Relaxed point defects in LaVO4 (I41/amd)

Each is one defect in a periodic cell, named by the atoms that it adds and removes. Nearby atoms may have rearranged, and its site needn't be the most stable one. Unless it was free, the lattice is the bulk crystal's, which may come from another functional.

Co in place of one V atom (CoLa16O64V15, charge +1, atomic moments summing to 2.8 μB), loosely relaxed in r2SCAN:
96
Lattice="7.467 -7.467 6.5432 7.467 7.467 6.5432 -7.467 -7.467 6.5432" pbc="T T T"
O -1.322 -1.838 2.981
O 1.322 -1.838 2.981
V 0 -1.846 4.084
La 3.785 1.868 4.091
O 3.734 -3.191 4.631
O 3.735 -0.533 4.632
O -0.001 -3.181 5.168
O 0 -0.515 5.175
La 0 -5.601 5.725
V 3.736 -1.864 5.725
O 2.414 1.867 6.238
O -5.086 -5.601 6.274
O -2.419 -5.6 6.283
O 2.419 -5.601 6.281
O 5.085 -5.6 6.274
O 5.063 1.867 6.265
O 2.408 -1.866 6.819
O 5.066 -1.865 6.819
V -3.755 -5.6 7.366
V 3.754 -5.601 7.366
La 0 -1.871 7.354
La 7.467 -1.815 7.358
V 3.729 1.867 7.356
La 7.467 5.548 7.358
O 0 -6.925 7.901
O 7.468 -6.861 7.899
O 0.001 -4.276 7.901
O 7.469 -4.34 7.899
O 7.467 0.54 7.903
O 7.468 3.193 7.903
O -3.763 -6.922 8.469
O 3.761 -6.922 8.469
O -3.763 -4.278 8.469
O 3.762 -4.279 8.468
O 3.727 0.544 8.451
O 3.727 3.19 8.451
La -3.732 -9.334 8.996
La 3.732 -9.335 8.998
V 0 -5.6 8.992
Co 7.467 -5.601 8.997
La 3.731 -1.865 8.997
V 7.468 1.866 9.003
O -1.324 -9.341 9.543
O 1.323 -9.34 9.543
O -1.324 -1.861 9.542
O 1.323 -1.86 9.543
O 6.145 -1.896 9.524
O 8.788 -1.896 9.525
O -1.327 -5.601 10.091
O 1.326 -5.6 10.092
O 6.207 -5.601 10.095
O 8.727 -5.599 10.096
O 6.143 1.866 10.093
O 8.792 1.867 10.093
V -0.001 -9.339 10.638
La 3.681 -5.6 10.635
V -0.001 -1.863 10.637
V 7.467 -1.888 10.627
La 3.74 1.867 10.64
La 11.196 1.867 10.639
O 3.733 -10.659 11.175
O 3.734 -8 11.176
O 3.733 -3.2 11.175
O 11.201 -3.2 11.176
O 3.734 -0.541 11.175
O 11.201 -0.542 11.175
O 0 -8.004 11.727
O -0.001 -3.197 11.728
O 7.467 -3.219 11.719
O 7.467 -0.553 11.711
O -0.001 -10.654 11.755
O 0 -0.547 11.755
La 0 -13.068 12.217
V 3.732 -9.331 12.269
La -0.002 -5.6 12.266
La 7.466 -5.6 12.32
V 3.732 -1.869 12.269
V 11.203 -1.869 12.27
O 2.402 -5.6 12.809
O 5.052 -5.599 12.781
O 2.401 -9.333 13.362
O 5.059 -9.332 13.364
O 2.401 -1.868 13.362
O 5.059 -1.866 13.363
O 9.876 -1.867 13.364
O 12.534 -1.867 13.363
V 3.737 -5.6 13.899
La 7.468 -1.862 13.898
O 7.467 -6.924 14.445
O 7.468 -4.277 14.445
O 3.739 -6.923 14.994
O 3.74 -4.276 14.994
La 3.734 -9.332 15.542
V 7.468 -5.601 15.541
O 6.144 -5.601 16.636
O 8.791 -5.6 16.636

Ru in place of one V atom (La8O32RuV7, charge -1, atomic moments summing to 1.9 μB), loosely relaxed in r2SCAN:
48
Lattice="0 7.467 -6.5432 7.467 0 -6.5432 -7.467 0 -6.5432" pbc="T T T"
O -1.334 5.661 -16.671
O 1.331 5.66 -16.67
V -0.002 5.633 -15.576
O -3.753 6.924 -14.996
O 3.751 6.925 -14.997
O -0.001 4.281 -14.535
O -0.003 6.912 -14.433
La -0.001 1.865 -13.947
V -3.734 5.601 -13.902
V 3.734 5.601 -13.903
O -5.057 5.582 -12.808
O -2.411 5.62 -12.807
O 2.409 5.62 -12.811
O 5.058 5.581 -12.81
La 0.001 5.545 -12.305
O -0.004 0.538 -11.976
O 0.011 3.196 -11.977
O -3.667 3.2 -11.144
O 3.664 3.2 -11.143
Ru -0.002 1.866 -10.639
La -3.734 5.599 -10.626
La 3.734 5.6 -10.632
O -1.332 5.533 -10.127
O 1.332 5.536 -10.126
O -1.327 1.863 -9.296
O 1.324 1.878 -9.296
La -3.677 1.866 -8.968
La 3.673 1.866 -8.967
V -0.001 5.564 -9.032
O -3.75 4.275 -8.451
O 3.753 4.276 -8.451
O -0.004 6.916 -7.993
O 0.002 4.288 -7.886
La 0 1.865 -7.322
O -5.051 1.867 -6.843
O 5.05 1.864 -6.84
O -2.427 1.861 -6.731
O 2.424 1.866 -6.731
La -0.002 5.656 -5.759
V -3.781 1.865 -5.692
V 3.779 1.865 -5.692
O 0 0.52 -5.159
O -0.003 3.212 -5.161
O -3.805 0.531 -4.598
O 3.8 0.531 -4.599
V -0.002 1.866 -4.089
O -1.349 1.867 -3.021
O 1.346 1.865 -3.02

Ru in place of one V atom (La8O32RuV7, charge -2, atomic moments summing to 0.9 μB), loosely relaxed in r2SCAN:
48
Lattice="0 7.467 -6.5432 7.467 0 -6.5432 -7.467 0 -6.5432" pbc="T T T"
O -1.343 5.677 -16.686
O 1.332 5.674 -16.674
V -0.01 5.648 -15.588
O -3.756 6.929 -15.006
O 3.753 6.926 -15.011
O -0.005 4.287 -14.562
O -0.031 6.914 -14.432
La 0 1.874 -13.943
V -3.735 5.604 -13.908
V 3.732 5.604 -13.91
O -5.057 5.581 -12.808
O -2.413 5.627 -12.807
O 2.406 5.623 -12.814
O 5.058 5.583 -12.813
La -0.003 5.531 -12.313
O 0.081 0.52 -12.008
O -0.074 3.226 -12.006
O -3.661 3.204 -11.153
O 3.659 3.208 -11.142
Ru -0.005 1.871 -10.644
La -3.736 5.601 -10.634
La 3.731 5.602 -10.637
O -1.335 5.53 -10.131
O 1.336 5.534 -10.14
O 1.348 1.804 -9.278
O -1.352 1.957 -9.275
La -3.66 1.872 -8.971
La 3.654 1.866 -8.972
V 0.004 5.562 -9.04
O -3.755 4.279 -8.466
O 3.753 4.277 -8.461
O -0.004 6.925 -8.019
O 0.027 4.298 -7.881
La 0 1.871 -7.338
O 5.046 1.84 -6.856
O -5.046 1.896 -6.858
O -2.424 1.864 -6.719
O 2.422 1.866 -6.72
La 0 5.681 -5.767
V -3.786 1.873 -5.694
V 3.784 1.861 -5.695
O -0.003 0.521 -5.164
O -0.002 3.221 -5.167
O -3.813 0.531 -4.607
O 3.807 0.527 -4.598
V -0.002 1.872 -4.096
O -1.352 1.871 -3.028
O 1.348 1.873 -3.028

Ru in place of one V atom (La8O32RuV7, atomic moments summing to 2.8 μB), loosely relaxed in r2SCAN:
48
Lattice="0 7.467 -6.5432 7.467 0 -6.5432 -7.467 0 -6.5432" pbc="T T T"
O -1.327 5.647 -16.666
O 1.324 5.646 -16.665
V -0.002 5.627 -15.568
O -3.753 6.926 -14.995
O 3.751 6.927 -14.995
O -0.001 4.285 -14.504
O -0.002 6.931 -14.446
La -0.001 1.865 -13.966
V -3.734 5.601 -13.902
V 3.733 5.6 -13.902
O -5.06 5.583 -12.809
O -2.408 5.619 -12.808
O 2.406 5.619 -12.81
O 5.059 5.582 -12.809
La 0 5.598 -12.304
O 0.002 0.549 -11.913
O 0.001 3.188 -11.915
O -3.682 3.192 -11.148
O 3.678 3.192 -11.147
Ru 0 1.869 -10.639
La -3.735 5.598 -10.626
La 3.733 5.599 -10.63
O -1.326 5.548 -10.123
O 1.325 5.549 -10.122
O -1.316 1.87 -9.359
O 1.316 1.869 -9.359
La -3.727 1.866 -8.969
La 3.726 1.864 -8.967
V -0.001 5.569 -9.025
O 3.752 4.273 -8.45
O -3.75 4.272 -8.45
O -0.002 6.912 -7.964
O 0 4.267 -7.899
La -0.001 1.864 -7.306
O -5.07 1.865 -6.828
O -2.429 1.863 -6.761
O 2.427 1.865 -6.761
O 5.069 1.863 -6.827
La -0.003 5.61 -5.759
V -3.773 1.864 -5.699
V 3.771 1.864 -5.7
O 0.001 0.53 -5.168
O -0.002 3.203 -5.17
O -3.789 0.537 -4.603
O 3.786 0.537 -4.602
V -0.001 1.867 -4.09
O -1.338 1.867 -3.013
O 1.337 1.866 -3.013

Ru in place of one V atom (La16O64RuV15, charge +1, atomic moments summing to 1.8 μB), relaxed in r2SCAN:
96
Lattice="7.467 -7.467 6.5432 7.467 7.467 6.5432 -7.467 -7.467 6.5432" pbc="T T T"
O -1.321 -1.846 2.979
O 1.323 -1.847 2.98
V 0.001 -1.851 4.08
La 3.811 1.867 4.107
O 3.736 -3.194 4.632
O 3.737 -0.537 4.631
O -0.001 -3.179 5.173
O 0.001 -0.508 5.16
La 0 -5.599 5.725
V 3.736 -1.866 5.725
O -5.09 -5.6 6.288
O -2.419 -5.6 6.277
O 2.419 -5.602 6.275
O 5.09 -5.601 6.289
O 2.414 1.867 6.26
O 5.071 1.867 6.279
O 2.408 -1.865 6.818
O 5.064 -1.864 6.819
La 7.468 -1.788 7.342
La 7.468 5.523 7.342
V -3.748 -5.6 7.369
V 3.747 -5.601 7.369
La 0.002 -1.875 7.352
V 3.734 1.867 7.368
O 7.469 -6.956 7.867
O 0 -6.924 7.897
O 0.001 -4.274 7.897
O 7.468 -4.243 7.866
O 7.467 0.546 7.904
O 7.468 3.189 7.904
O -3.754 -6.922 8.469
O 3.751 -6.923 8.469
O -3.753 -4.278 8.47
O 3.752 -4.279 8.469
O 3.731 0.542 8.46
O 3.732 3.191 8.461
La -3.732 -9.334 8.997
La 3.734 -9.335 8.997
V 0 -5.599 8.988
Ru 7.467 -5.6 8.996
La 3.734 -1.866 8.996
V 7.467 1.867 9.005
O -1.323 -9.336 9.532
O 1.325 -9.336 9.532
O -1.323 -1.864 9.532
O 1.326 -1.863 9.532
O 6.147 -1.885 9.523
O 8.791 -1.883 9.523
O -1.322 -5.6 10.089
O 1.321 -5.6 10.09
O 6.111 -5.599 10.127
O 8.823 -5.598 10.128
O 6.142 1.867 10.096
O 8.792 1.868 10.096
V 0.001 -9.333 10.625
V 0.002 -1.867 10.624
V 7.469 -1.879 10.624
La 3.743 1.867 10.64
La 11.191 1.867 10.64
La 3.656 -5.6 10.65
O 3.733 -10.661 11.175
O 3.732 -8.004 11.175
O 3.732 -3.196 11.174
O 11.204 -3.196 11.174
O 3.734 -0.539 11.175
O 11.204 -0.539 11.175
O 0 -10.653 11.732
O 0.001 -7.996 11.713
O 0.001 -3.204 11.712
O 7.469 -3.221 11.704
O 7.468 -0.551 11.717
O 0.001 -0.547 11.732
La 0 -13.067 12.18
V 3.734 -9.333 12.268
La 0 -5.6 12.268
V 3.734 -1.868 12.268
V 11.203 -1.868 12.268
La 7.467 -5.599 12.356
O 2.395 -5.6 12.822
O 5.053 -5.599 12.803
O 2.405 -9.331 13.362
O 5.062 -9.331 13.362
O 2.405 -1.869 13.362
O 5.062 -1.868 13.362
O 9.875 -1.868 13.361
O 12.531 -1.869 13.362
V 3.732 -5.6 13.911
La 7.468 -1.856 13.896
O 7.467 -6.926 14.449
O 7.468 -4.273 14.45
O 3.735 -6.924 15.003
O 3.736 -4.275 15.004
La 3.736 -9.333 15.54
V 7.467 -5.6 15.539
O 6.141 -5.6 16.63
O 8.794 -5.6 16.63

Ru in place of one V atom (La16O64RuV15, charge +3), relaxed in r2SCAN:
96
Lattice="7.467 -7.467 6.5432 7.467 7.467 6.5432 -7.467 -7.467 6.5432" pbc="T T T"
O -1.316 -1.806 2.952
O 1.317 -1.813 2.953
V 0 -1.824 4.06
La 3.881 1.864 4.131
O 3.73 -3.198 4.631
O 3.73 -0.54 4.63
O 0.003 -0.448 5.103
O -0.004 -3.149 5.152
La 0 -5.598 5.728
V 3.731 -1.87 5.723
O 2.414 1.867 6.234
O -5.152 -5.602 6.346
O -2.449 -5.598 6.296
O 2.448 -5.604 6.295
O 5.152 -5.599 6.346
O 5.075 1.866 6.293
O 2.4 -1.868 6.815
O 5.062 -1.871 6.818
La 7.467 -1.718 7.319
La 7.468 5.453 7.318
V -3.773 -5.601 7.39
V 3.772 -5.6 7.389
La -0.001 -1.88 7.353
V 3.724 1.868 7.369
O 0 -6.921 7.886
O 0.002 -4.274 7.887
O 7.468 0.553 7.906
O 7.467 3.183 7.907
O 7.465 -6.952 7.962
O 7.464 -4.248 7.962
O -3.784 -6.919 8.494
O 3.787 -6.917 8.496
O -3.788 -4.285 8.497
O 3.782 -4.282 8.494
O 3.72 0.547 8.461
O 3.722 3.188 8.461
La -3.724 -9.342 8.995
La 3.725 -9.34 8.995
V 0.001 -5.598 8.977
Ru 7.467 -5.599 8.998
La 3.724 -1.859 8.995
V 7.467 1.868 9.018
O -1.319 -9.346 9.533
O 1.32 -9.345 9.533
O -1.321 -1.853 9.533
O 1.319 -1.851 9.533
O 6.15 -1.918 9.497
O 8.783 -1.924 9.496
O 6.12 -5.603 10.041
O 8.817 -5.592 10.036
O -1.314 -5.598 10.087
O 1.315 -5.599 10.088
O 6.145 1.867 10.108
O 8.789 1.869 10.108
V 0 -9.341 10.626
V -0.001 -1.856 10.626
V 7.467 -1.906 10.604
La 3.749 1.868 10.643
La 11.185 1.865 10.643
La 3.587 -5.597 10.674
O 3.737 -10.663 11.174
O 3.737 -8.003 11.174
O 3.738 -3.194 11.173
O 11.198 -3.197 11.173
O 3.737 -0.535 11.174
O 11.198 -0.538 11.174
O 7.465 -3.281 11.648
O 0 -7.99 11.702
O 0 -3.207 11.701
O 7.47 -0.58 11.695
O 0 -10.651 11.759
O -0.001 -0.547 11.759
La 0 -13.066 12.114
V 3.736 -9.334 12.265
La 0 -5.599 12.267
V 3.737 -1.864 12.266
V 11.198 -1.866 12.265
La 7.468 -5.598 12.428
O 2.392 -5.6 12.835
O 5.054 -5.6 12.778
O 2.405 -9.338 13.36
O 5.066 -9.334 13.359
O 2.406 -1.862 13.36
O 5.068 -1.865 13.358
O 9.868 -1.866 13.358
O 12.529 -1.863 13.36
V 3.743 -5.601 13.912
La 7.468 -1.848 13.896
O 7.467 -6.924 14.453
O 7.468 -4.272 14.454
O 3.745 -6.922 15.004
O 3.746 -4.281 15.004
La 3.742 -9.328 15.538
V 7.467 -5.598 15.542
O 6.142 -5.599 16.631
O 8.792 -5.598 16.631

Ru in place of one V atom (La16O64RuV15, charge +2, atomic moments summing to 0.9 μB), relaxed in r2SCAN:
96
Lattice="7.467 -7.467 6.5432 7.467 7.467 6.5432 -7.467 -7.467 6.5432" pbc="T T T"
O -1.321 -1.836 2.961
O 1.314 -1.821 2.966
V -0.007 -1.84 4.069
La 3.86 1.869 4.119
O 3.735 -3.196 4.632
O 3.736 -0.536 4.631
O -0.02 -0.479 5.13
O -0.001 -3.168 5.161
La -0.001 -5.605 5.725
V 3.736 -1.866 5.725
O 2.411 1.865 6.239
O -5.126 -5.584 6.317
O -2.437 -5.601 6.288
O 2.435 -5.603 6.287
O 5.124 -5.619 6.317
O 5.072 1.866 6.288
O 2.406 -1.867 6.818
O 5.066 -1.866 6.819
La 0.001 -1.888 7.349
La 7.472 -1.746 7.331
La 7.466 5.467 7.331
V -3.766 -5.595 7.38
V 3.763 -5.608 7.379
V 3.724 1.864 7.367
O -0.001 -6.929 7.891
O 7.538 -6.948 7.919
O 0.001 -4.282 7.892
O 7.397 -4.261 7.923
O 7.466 0.545 7.904
O 7.468 3.179 7.905
O -3.784 -6.916 8.483
O 3.769 -6.923 8.486
O -3.771 -4.28 8.487
O 3.779 -4.287 8.482
O 3.721 0.543 8.459
O 3.72 3.185 8.459
La -3.731 -9.337 8.997
La 3.727 -9.341 8.996
V 0 -5.606 8.981
Ru 7.467 -5.606 8.996
La 3.732 -1.866 8.997
V 7.466 1.861 9.013
O 1.32 -9.35 9.534
O -1.321 -9.35 9.533
O -1.319 -1.86 9.533
O 1.323 -1.861 9.533
O 6.154 -1.921 9.51
O 8.79 -1.903 9.506
O 8.809 -5.686 10.072
O -1.317 -5.607 10.089
O 1.316 -5.606 10.089
O 6.124 -5.527 10.071
O 6.143 1.862 10.102
O 8.79 1.862 10.102
V -0.001 -9.347 10.626
V 0.002 -1.865 10.626
V 7.475 -1.9 10.614
La 3.749 1.865 10.643
La 11.183 1.866 10.643
La 3.606 -5.603 10.661
O 3.735 -10.664 11.175
O 3.736 -8.004 11.175
O 3.733 -3.199 11.174
O 11.201 -3.198 11.175
O 3.734 -0.54 11.176
O 11.202 -0.538 11.175
O 0.001 -7.999 11.705
O 7.489 -3.261 11.675
O 0 -3.212 11.705
O 7.467 -0.572 11.705
O -0.001 -10.661 11.753
O 0.001 -0.552 11.753
La -0.001 -13.073 12.136
V 3.735 -9.335 12.268
La -0.001 -5.606 12.268
V 3.734 -1.87 12.268
V 11.202 -1.867 12.268
La 7.464 -5.604 12.4
O 2.394 -5.601 12.83
O 5.054 -5.6 12.783
O 2.405 -9.336 13.361
O 5.064 -9.335 13.362
O 2.404 -1.87 13.362
O 5.063 -1.869 13.361
O 9.873 -1.866 13.362
O 12.532 -1.867 13.361
V 3.74 -5.599 13.91
La 7.468 -1.855 13.893
O 7.467 -6.93 14.448
O 7.467 -4.28 14.45
O 3.745 -6.92 15.002
O 3.744 -4.279 15.003
La 3.741 -9.328 15.54
V 7.466 -5.606 15.539
O 6.142 -5.606 16.63
O 8.791 -5.606 16.63

Hf in place of one V atom (HfLa8O32V7, charge +1), loosely relaxed in r2SCAN:
48
Lattice="0 7.467 -6.5432 7.467 0 -6.5432 -7.467 0 -6.5432" pbc="T T T"
O -1.415 5.666 -16.69
O 1.24 5.906 -16.68
V -0.1 5.824 -15.596
O 3.726 6.826 -14.95
O -3.814 6.886 -14.934
O -0.025 4.456 -14.572
O -0.194 7.108 -14.44
La -0.118 2.085 -14.02
V -3.807 5.532 -13.862
V 3.638 5.504 -13.857
O 4.957 5.419 -12.76
O -5.133 5.501 -12.768
O -2.497 5.532 -12.759
O 2.336 5.645 -12.761
La -0.085 5.715 -12.303
O 0.289 3.434 -11.993
O -0.075 0.606 -11.91
Hf 1.133 2.026 -11.074
O 3.394 3.033 -11.108
O -3.609 3.096 -11.004
O -0.632 1.114 -10.621
La -3.817 5.496 -10.571
La 3.651 5.536 -10.586
O -1.414 5.676 -10.121
O 1.255 5.672 -10.081
O 1.552 2.081 -9.176
V -0.095 5.688 -9.019
La -3.855 1.763 -8.941
La 3.814 1.771 -8.805
O -3.931 4.15 -8.388
O 3.727 4.219 -8.425
O -0.139 4.342 -7.935
O -0.093 7.024 -7.934
La 0.151 1.976 -7.356
O -2.441 1.897 -6.856
O 5.111 1.81 -6.747
O 2.476 1.815 -6.592
O -5.178 1.587 -6.473
La -0.11 5.652 -5.776
V -3.651 1.747 -5.654
V 3.839 1.79 -5.577
O 0.002 0.657 -5.178
O 0.112 3.286 -5.212
O -3.612 0.464 -4.529
O 3.778 0.463 -4.492
V 0.036 1.979 -4.114
O -1.343 2.06 -3.093
O 1.321 1.934 -2.939

Hf in place of one V atom (HfLa8O32V7, charge +3), loosely relaxed in r2SCAN:
48
Lattice="0 7.467 -6.5432 7.467 0 -6.5432 -7.467 0 -6.5432" pbc="T T T"
O -1.423 5.721 -16.722
O 1.219 6.017 -16.735
V -0.114 5.857 -15.628
O 3.677 6.785 -14.969
O -3.859 6.846 -14.948
O 0.004 4.484 -14.631
O -0.258 7.147 -14.491
La -0.08 2.093 -14.075
V -3.848 5.49 -13.88
V 3.595 5.463 -13.868
O 4.922 5.385 -12.776
O -5.172 5.467 -12.784
O -2.532 5.491 -12.784
O 2.293 5.603 -12.765
La -0.147 5.775 -12.323
O 0.151 3.462 -12.07
O -0.045 0.654 -11.453
Hf 1.276 2.318 -11.115
O 3.338 2.997 -11.098
O -3.527 3.064 -11.021
La -3.83 5.454 -10.592
La 3.638 5.531 -10.595
O -0.551 1.326 -10.39
O 1.218 5.552 -10.097
O -1.436 5.732 -10.11
O 1.548 2.105 -9.19
La -3.821 1.737 -8.962
V -0.116 5.694 -9.016
La 3.874 1.692 -8.809
O -3.985 4.116 -8.4
O 3.684 4.163 -8.438
O -0.202 4.336 -7.953
O -0.073 7.022 -7.899
La 0.151 1.992 -7.328
O -2.454 1.88 -6.867
O 5.186 1.706 -6.739
O 2.532 1.799 -6.627
O -5.229 1.526 -6.367
La -0.147 5.628 -5.808
V -3.631 1.692 -5.657
V 3.882 1.762 -5.596
O 0.033 0.68 -5.192
O 0.119 3.313 -5.226
O -3.447 0.428 -4.56
O 3.846 0.444 -4.497
V 0.057 2 -4.129
O -1.309 2.072 -3.089
O 1.346 1.948 -2.964

Hf in place of one V atom (HfLa8O32V7, atomic moments summing to 0.8 μB), loosely relaxed in r2SCAN:
48
Lattice="0 7.467 -6.5432 7.467 0 -6.5432 -7.467 0 -6.5432" pbc="T T T"
O -1.334 5.656 -16.7
O 1.329 5.655 -16.701
V -0.001 5.641 -15.616
O -3.771 6.924 -15.001
O 3.766 6.924 -14.999
O 0 4.303 -14.559
O -0.002 6.97 -14.517
La 0 1.877 -13.987
V -3.735 5.6 -13.911
V 3.732 5.6 -13.908
O -5.061 5.565 -12.821
O -2.411 5.636 -12.82
O 2.407 5.637 -12.818
O 5.057 5.565 -12.818
La -0.002 5.626 -12.345
O -0.004 0.447 -11.939
O 0.004 3.308 -11.948
O -3.687 3.197 -11.129
O 3.682 3.196 -11.129
Hf 0 1.882 -10.648
La -3.735 5.596 -10.635
La 3.73 5.597 -10.637
O -1.332 5.559 -10.154
O 1.327 5.559 -10.151
O -1.427 1.875 -9.346
O 1.425 1.88 -9.345
V -0.004 5.575 -9.065
La -3.75 1.865 -8.939
La 3.745 1.863 -8.936
O -3.771 4.272 -8.453
O 3.77 4.274 -8.457
O -0.002 4.245 -7.969
O -0.006 6.916 -8.011
La 0 1.874 -7.292
O -5.094 1.86 -6.77
O 5.093 1.859 -6.769
O -2.432 1.861 -6.726
O 2.429 1.869 -6.727
La -0.002 5.595 -5.803
V -3.769 1.861 -5.668
V 3.766 1.864 -5.668
O 0.001 0.544 -5.176
O -0.004 3.211 -5.181
O -3.78 0.531 -4.581
O 3.775 0.53 -4.584
V -0.002 1.879 -4.099
O -1.334 1.882 -3.017
O 1.33 1.877 -3.018

Hf in place of one V atom (HfLa8O32V7, charge +2, atomic moments summing to 0.8 μB), loosely relaxed in r2SCAN:
48
Lattice="0 7.467 -6.5432 7.467 0 -6.5432 -7.467 0 -6.5432" pbc="T T T"
O -1.405 5.693 -16.716
O 1.234 5.872 -16.701
V -0.095 5.792 -15.61
O 3.696 6.816 -14.948
O -3.835 6.884 -14.931
O -0.04 4.434 -14.571
O -0.186 7.116 -14.501
La -0.121 2.097 -14.057
V -3.819 5.521 -13.867
V 3.62 5.492 -13.851
O 4.943 5.415 -12.756
O -5.145 5.483 -12.773
O -2.51 5.536 -12.763
O 2.317 5.613 -12.75
La -0.119 5.745 -12.318
O 0.158 3.438 -11.982
O 0.001 0.627 -11.699
Hf 1.281 2.232 -11.113
O 3.338 3.03 -11.108
O -3.587 3.088 -11.004
O -0.594 1.164 -10.589
La -3.82 5.487 -10.576
La 3.654 5.551 -10.573
O 1.24 5.642 -10.085
O -1.417 5.72 -10.11
O 1.534 2.069 -9.209
V -0.101 5.702 -9.011
La -3.876 1.764 -8.937
La 3.819 1.748 -8.791
O -3.943 4.139 -8.382
O 3.728 4.205 -8.429
O -0.162 4.335 -7.954
O -0.084 7.025 -7.889
La 0.162 1.975 -7.352
O -2.423 1.892 -6.862
O 5.14 1.77 -6.726
O 2.49 1.806 -6.608
O -5.173 1.598 -6.459
La -0.114 5.59 -5.797
V -3.62 1.739 -5.665
V 3.843 1.788 -5.58
O -0.001 0.655 -5.193
O 0.098 3.275 -5.225
O -3.545 0.465 -4.558
O 3.815 0.471 -4.482
V 0.024 1.97 -4.126
O -1.349 2.051 -3.095
O 1.306 1.928 -2.952

Hf in place of one V atom (HfLa16O64V15, charge -1), relaxed in r2SCAN:
96
Lattice="7.467 -7.467 6.5432 7.467 7.467 6.5432 -7.467 -7.467 6.5432" pbc="T T T"
O -1.33 -1.859 2.993
O 1.331 -1.859 2.993
V 0 -1.875 4.08
La 3.705 1.866 4.124
O 3.735 -3.198 4.632
O 3.739 -0.548 4.632
O 0 -3.205 5.173
O 0.001 -0.558 5.18
La -0.001 -5.6 5.725
V 3.73 -1.871 5.725
O -5.042 -5.601 6.268
O -2.395 -5.601 6.275
O 2.393 -5.601 6.276
O 5.041 -5.601 6.27
O 5.08 1.866 6.284
O 2.423 1.865 6.36
O 2.403 -1.866 6.817
O 5.053 -1.862 6.818
La 0.001 -1.875 7.345
La 7.467 -1.895 7.324
La 7.466 5.63 7.325
V -3.725 -5.601 7.369
V 3.723 -5.601 7.37
V 3.77 1.866 7.4
O 7.467 -7.024 7.693
O 7.468 -4.175 7.693
O 0 -6.927 7.893
O 0 -4.272 7.894
O 7.466 0.541 7.911
O 7.467 3.193 7.912
O -3.742 -6.932 8.455
O 3.74 -6.932 8.457
O -3.741 -4.27 8.455
O 3.74 -4.269 8.456
O 3.769 0.533 8.491
O 3.77 3.199 8.491
La -3.735 -9.333 8.996
La 3.735 -9.333 8.996
V 0 -5.6 8.994
Hf 7.467 -5.599 8.996
La 3.735 -1.869 8.996
V 7.466 1.867 8.998
O -1.333 -9.296 9.5
O 1.333 -9.294 9.5
O -1.332 -1.903 9.5
O 1.333 -1.902 9.501
O 6.136 -1.873 9.535
O 8.798 -1.872 9.535
O -1.326 -5.6 10.08
O 1.326 -5.599 10.08
O 6.139 1.867 10.099
O 8.793 1.867 10.099
O 6.042 -5.601 10.3
O 8.892 -5.6 10.299
V 0 -9.295 10.59
V 0 -1.903 10.592
V 7.467 -1.856 10.622
La 3.742 1.866 10.646
La 11.19 1.866 10.648
La 3.763 -5.6 10.668
O 3.733 -10.665 11.175
O 3.73 -8.015 11.175
O 3.729 -3.186 11.175
O 11.205 -3.187 11.175
O 3.733 -0.536 11.175
O 11.202 -0.537 11.175
O 0 -10.643 11.63
O 0 -0.556 11.632
O 0 -7.986 11.707
O 0 -3.213 11.708
O 7.467 -3.174 11.721
O 7.467 -0.526 11.716
La -0.001 -13.067 12.238
V 3.738 -9.338 12.268
La 0 -5.599 12.268
La 7.467 -5.6 12.298
V 3.737 -1.863 12.268
V 11.197 -1.864 12.268
O 2.386 -5.6 12.827
O 5.042 -5.601 12.904
O 2.415 -9.33 13.36
O 5.065 -9.333 13.361
O 2.414 -1.872 13.361
O 5.064 -1.868 13.361
O 9.87 -1.868 13.361
O 12.52 -1.871 13.361
V 3.695 -5.601 13.945
La 7.468 -1.858 13.888
O 7.466 -6.936 14.46
O 7.467 -4.263 14.459
O 3.694 -6.934 15.035
O 3.696 -4.268 15.036
La 3.732 -9.336 15.539
V 7.466 -5.6 15.539
O 6.129 -5.6 16.62
O 8.803 -5.599 16.619
